Relaxed structures: PbTiO3/CaHf0.25Sn0.75O3 on GdScO3(001)

Each layer is strained to the substrate's lattice, and an alloy is one ordered cell. In a superlattice, the layers' middles were held while the interfaces relaxed.

Bulk CaHf0.25Sn0.75O3, strained in its (001) plane, started from a⁻a⁻c⁺ tilts (CaHf0.25Sn0.75O3), relaxed in r2SCAN:
{"group": "P-1", "cell": {"a": 5.601, "b": 5.601, "c": 7.926, "alpha": 90.09, "beta": 90.23, "gamma": 90.0}, "sites": [["Ca", "2i", 0.0478, 0.5095, 0.2503], ["Ca", "2i", 0.4535, 0.0123, 0.7481], ["Hf", "1a", 0, 0, 0], ["O", "2i", 0.0351, 0.9012, 0.7484], ["O", "2i", 0.2006, 0.3023, 0.9492], ["O", "2i", 0.2026, 0.2997, 0.5555], ["O", "2i", 0.2978, 0.7992, 0.4452], ["O", "2i", 0.3007, 0.7991, 0.0523], ["O", "2i", 0.4628, 0.3959, 0.2507], ["Sn", "1b", 0, 0, 0.5], ["Sn", "1e", 0.5, 0.5, 0], ["Sn", "1h", 0.5, 0.5, 0.5]]}

Bulk CaHf0.25Sn0.75O3, strained in its (001) plane, started from a⁻a⁻c⁻ tilts (CaHf0.25Sn0.75O3), relaxed in r2SCAN:
{"group": "P-1", "cell": {"a": 5.601, "b": 5.601, "c": 8.001, "alpha": 90.26, "beta": 90.35, "gamma": 90.0}, "sites": [["Ca", "2i", 0.0109, 0.5121, 0.7603], ["Ca", "2i", 0.4907, 0.991, 0.7374], ["Hf", "1a", 0, 0, 0], ["O", "2i", 0.0581, 0.9419, 0.7485], ["O", "2i", 0.1885, 0.3144, 0.0004], ["O", "2i", 0.1961, 0.6955, 0.4435], ["O", "2i", 0.3073, 0.8052, 0.0521], ["O", "2i", 0.3124, 0.1878, 0.5001], ["O", "2i", 0.4379, 0.5627, 0.7493], ["Sn", "1b", 0, 0, 0.5], ["Sn", "1e", 0.5, 0.5, 0], ["Sn", "1h", 0.5, 0.5, 0.5]]}

A superlattice of the two layers (11 Ca, 3 Hf, 72 O, 13 Pb, 8 Sn and 13 Ti atoms), relaxed in r2SCAN:
120
Lattice="5.601 0 0 0 5.601 0 -0.0324 0.0862 47.2147" pbc="T T T"
Ti 2.738 2.731 0.142
Hf 0 5.538 0.082
O 3.962 1.285 0.395
O 4.337 4.005 0.407
O 0.514 0.195 2.045
Ca 5.532 2.561 1.962
O 2.287 2.958 2.001
Ca 2.828 5.336 1.963
O 3.898 1.124 3.544
O 4.479 3.927 3.54
Sn 5.58 0.012 3.992
Sn 2.805 2.806 3.991
O 1.122 1.674 4.418
O 1.669 4.47 4.403
Ca 2.732 0.286 5.943
Ca 0.066 3.082 5.935
O 5.028 5.416 5.944
O 3.386 2.608 5.952
O 1.114 1.714 7.511
O 1.682 4.507 7.523
Hf 5.589 0.031 7.925
Sn 2.789 2.832 7.925
O 3.896 1.156 8.328
O 4.463 3.95 8.34
O 0.538 0.236 9.92
Ca 5.517 2.58 9.922
O 2.203 3.048 9.913
Ca 2.839 5.373 9.909
O 3.905 1.18 11.448
O 4.459 3.978 11.454
Sn 5.583 0.047 11.888
Sn 2.783 2.848 11.888
O 1.107 1.717 12.323
O 1.66 4.515 12.328
Ca 2.726 0.322 13.868
O 3.363 2.647 13.864
Ca 0.048 3.116 13.854
O 5.027 5.459 13.857
O 1.101 1.742 15.418
O 1.666 4.541 15.456
Hf 5.569 0.072 15.846
Sn 2.774 2.861 15.841
O 3.871 1.182 16.247
O 4.447 3.982 16.272
O 0.503 0.295 17.836
O 2.191 3.053 17.817
Ca 2.806 5.394 17.83
Ca 5.495 2.638 17.873
O 3.877 1.222 19.397
O 4.405 4.039 19.417
Sn 5.566 0.092 19.798
Sn 2.73 2.867 19.794
O 1.634 4.563 20.09
O 1.005 1.824 20.221
O 3.192 2.832 21.813
O 5.26 5.51 21.834
Pb 2.735 0.218 21.854
Ca 5.578 3.106 21.93
O 1.251 1.533 23.522
O 1.426 4.259 23.561
Ti 5.552 0.233 23.729
Ti 2.816 3.024 23.72
O 4.111 1.376 23.896
O 4.248 4.158 23.908
Pb 2.783 0.316 25.738
O 2.611 2.775 25.698
Pb 0.004 3.114 25.713
O 0.143 5.59 25.697
O 4.166 1.407 27.561
O 4.184 4.213 27.56
Ti -0.017 0.216 27.654
Ti 2.776 3.019 27.652
O 1.392 1.405 27.767
O 1.362 4.209 27.763
Pb 2.772 0.257 29.631
O 2.907 2.81 29.615
Pb 5.574 3.057 29.628
O 5.441 5.61 29.615
O 1.366 1.488 31.473
O 1.37 4.289 31.473
Ti 5.569 0.086 31.572
Ti 2.768 2.887 31.572
O 4.167 1.485 31.67
O 4.17 4.285 31.67
O 0.101 0.086 33.527
Pb 2.778 0.086 33.527
O 2.635 2.887 33.527
Pb 5.559 2.886 33.527
O 4.167 1.485 35.384
O 4.17 4.285 35.384
Ti 5.569 0.086 35.483
Ti 2.768 2.887 35.483
O 1.366 1.488 35.581
O 1.37 4.289 35.581
Pb 2.758 0.087 37.438
O 5.435 0.086 37.438
Pb -0.022 2.887 37.438
O 2.901 2.887 37.438
O 1.352 1.569 39.294
O 1.382 4.372 39.292
Ti 2.776 2.776 39.399
Ti 5.562 5.579 39.378
O 4.174 1.551 39.473
O 4.167 4.353 39.472
O 0.099 0.202 41.343
Pb -0.009 2.663 41.331
O 2.639 3.008 41.346
Pb 2.751 5.45 41.334
O 4.19 1.581 43.187
O 4.158 4.376 43.197
Ti 2.786 2.764 43.342
Ti 5.552 5.574 43.282
O 1.352 1.594 43.397
O 1.386 4.391 43.41
O 5.398 0.218 45.229
Pb 5.569 2.723 45.196
Pb 2.74 5.479 45.215
O 2.957 2.982 45.28
O 1.16 1.79 47.101
O 1.646 4.513 47.108
